Relaxed crystal structures

AuSb3 (Im-3m), relaxed in r2SCAN+rVV10:
{"group": "Im-3m", "cell": {"a": 5.885}, "sites": [["Au", "2a", 0, 0, 0], ["Sb", "6b", 0, 0.5, 0.5]]}

AuSb3 (R-3m), relaxed in PBEsol:
{"group": "R-3m", "cell": {"a": 4.16, "c": 20.246}, "sites": [["Au", "3a", 0, 0, 0], ["Sb", "3b", 0, 0, 0.5], ["Sb", "6c", 0, 0, 0.2598]]}

BeSb2 (P-4m2), relaxed in r2SCAN+rVV10:
{"group": "P-4m2", "cell": {"a": 3.946, "c": 4.503}, "sites": [["Be", "1a", 0, 0, 0], ["Sb", "2g", 0, 0.5, 0.3149]]}

BeSb2 (I41/amd), relaxed in r2SCAN+rVV10:
{"group": "I4_1/amd", "origin": 1, "cell": {"a": 4.221, "c": 17.38}, "sites": [["Be", "4a", 0, 0, 0], ["Sb", "8e", 0, 0, 0.3208]]}

BeSb2 (P-3m1), relaxed in r2SCAN+rVV10:
{"group": "P-3m1", "cell": {"a": 4.182, "c": 10.2}, "sites": [["Sb", "2c", 0, 0, 0.1397], ["Be", "2d", "1/3", "2/3", 0.1793], ["Sb", "2d", "1/3", "2/3", 0.4246]]}

AuSbTe (P3m1), relaxed in r2SCAN+rVV10:
{"group": "P3m1", "cell": {"a": 4.129, "c": 5.131}, "sites": [["Au", "1a", 0, 0, 0], ["Sb", "1b", "1/3", "2/3", 0.2816], ["Te", "1c", "2/3", "1/3", 0.6923]]}

HgSb2 (P-3m1), relaxed in PBEsol:
{"group": "P-3m1", "cell": {"a": 4.19, "c": 5.478}, "sites": [["Hg", "1a", 0, 0, 0], ["Sb", "2d", "1/3", "2/3", 0.3458]]}

CuSb3 (R-3m), relaxed in r2SCAN+rVV10:
{"group": "R-3m", "cell": {"a": 4.077, "c": 19.78}, "sites": [["Cu", "3a", 0, 0, 0], ["Sb", "3b", 0, 0, 0.5], ["Sb", "6c", 0, 0, 0.2652]]}
